Relaxed structures: P-3m1 MgI2(0001) on Fm-3m MgO(100)

3 cells of MgI2(0001) on 5 of MgO(100), with [11-20] along [001]; the film is strained by +0.7% and −3.1% in the plane and +0.9% along its normal. The learned potential PET-MAD placed the film on the substrate, for up to three pairs of terminations. DFT then relaxed up to 6 Å on each side of the interface, with the rest of the substrate held and the rest of the film rigid, and the same atoms of each slab alone.

The interface (18 I, 54 Mg and 45 O atoms), relaxed in r2SCAN+rVV10:
117
Lattice="2.9591 2.9591 0 -8.8772 5.9181 0 0 0 50.4" pbc="T T F"
O -1.482 1.479 6.587
O 1.477 1.479 6.587
Mg -2.962 2.959 6.603
Mg -0.003 2.959 6.603
Mg 2.956 2.959 6.603
O -4.441 4.438 6.587
O -1.482 4.438 6.587
Mg -5.921 5.918 6.603
Mg -2.962 5.918 6.603
O -4.441 7.397 6.587
Mg -1.482 1.479 8.691
Mg 1.477 1.479 8.691
O -2.962 2.958 8.71
O -0.003 2.958 8.71
O 2.956 2.958 8.71
Mg -4.441 4.439 8.691
Mg -1.482 4.439 8.691
O -5.921 5.918 8.71
O -2.962 5.918 8.71
Mg -4.441 7.397 8.691
O -1.481 1.479 10.803
O 1.478 1.479 10.803
Mg -2.961 2.959 10.786
Mg -0.002 2.959 10.786
Mg 2.957 2.959 10.786
O -4.44 4.438 10.803
O -1.481 4.438 10.803
Mg -5.92 5.918 10.786
Mg -2.961 5.918 10.786
O -4.44 7.397 10.803
O 0 0 12.886
Mg -1.479 1.479 12.886
Mg 1.48 1.48 12.886
O -2.959 2.959 12.886
O 0 2.959 12.886
Mg -4.439 4.439 12.886
Mg -1.479 4.439 12.886
O -5.918 5.918 12.886
O -2.959 5.918 12.886
Mg -4.439 7.398 12.886
Mg 0 0 14.978
O -1.479 1.479 14.978
O 1.48 1.48 14.978
Mg -2.959 2.959 14.978
Mg 0 2.959 14.978
O -4.439 4.439 14.978
O -1.479 4.439 14.978
Mg -5.918 5.918 14.978
Mg -2.959 5.918 14.978
O -4.439 7.398 14.978
O 0 0 17.071
Mg -1.479 1.479 17.071
Mg 1.48 1.48 17.071
O -2.959 2.959 17.071
O 0 2.959 17.071
Mg -4.439 4.439 17.071
Mg -1.479 4.439 17.071
O -5.918 5.918 17.071
O -2.959 5.918 17.071
Mg -4.439 7.398 17.071
O -1.48 1.48 19.172
O 1.479 1.479 19.171
Mg -2.959 2.959 19.17
Mg -0.001 2.959 19.169
Mg 2.959 2.959 19.168
O -4.438 4.438 19.173
O -1.48 4.439 19.173
Mg -5.918 5.917 19.169
Mg -2.958 5.918 19.17
O -4.438 7.397 19.172
Mg -1.48 1.479 21.273
Mg 1.478 1.478 21.27
O -2.958 2.96 21.273
O -0.001 2.96 21.269
O 2.958 2.958 21.265
Mg -4.437 4.438 21.276
Mg -1.479 4.44 21.277
O -5.917 5.916 21.268
O -2.958 5.919 21.273
Mg -4.439 7.397 21.273
Mg 2.958 2.957 23.347
O -1.478 1.476 23.399
O 1.476 1.475 23.382
Mg -2.958 2.96 23.362
Mg 0.001 2.958 23.351
O -4.437 4.442 23.401
O -1.476 4.441 23.4
Mg -5.919 5.918 23.35
Mg -2.958 5.919 23.36
O -4.443 7.399 23.397
I 1.955 2.042 26.796
I -2.019 3.003 26.786
I -5.949 3.994 26.793
Mg 0.292 3.684 28.476
Mg -3.657 4.657 28.475
Mg -7.602 5.651 28.48
I -0.37 1.394 30.164
I -1.366 5.323 30.166
I -5.309 6.309 30.164
I 1.891 2.075 33.717
I -2.055 3.061 33.717
I -6 4.047 33.717
Mg 0.243 3.722 35.401
Mg -3.702 4.709 35.401
Mg -7.647 5.695 35.401
I -0.418 1.423 37.082
I -1.404 5.369 37.082
I -5.349 6.355 37.082
I 1.862 2.094 40.604
I -2.083 3.08 40.604
I -6.029 4.066 40.604
Mg 0.212 3.74 42.281
Mg -3.733 4.727 42.281
Mg -7.678 5.713 42.281
I -0.448 1.444 43.951
I -1.434 5.389 43.951
I -5.379 6.376 43.951

The strained slab of P-3m1 MgI2(0001) alone (18 I and 9 Mg atoms), relaxed in r2SCAN+rVV10:
27
Lattice="2.9591 2.9591 0 -8.8772 5.9181 0 0 0 30.24" pbc="T T F"
I 1.918 2.042 6.568
I -2.027 3.028 6.568
I -5.972 4.014 6.568
Mg 0.269 3.692 8.243
Mg -3.676 4.679 8.243
Mg -7.621 5.665 8.243
I -0.394 1.393 9.92
I -1.38 5.338 9.92
I -5.325 6.324 9.92
I 1.894 2.068 13.438
I -2.051 3.055 13.438
I -5.997 4.041 13.438
Mg 0.247 3.716 15.122
Mg -3.699 4.702 15.122
Mg -7.644 5.689 15.122
I -0.414 1.417 16.804
I -1.401 5.362 16.804
I -5.346 6.348 16.804
I 1.865 2.087 20.326
I -2.08 3.074 20.326
I -6.025 4.06 20.326
Mg 0.216 3.734 22.002
Mg -3.73 4.72 22.002
Mg -7.675 5.707 22.002
I -0.444 1.437 23.673
I -1.431 5.383 23.673
I -5.376 6.369 23.673
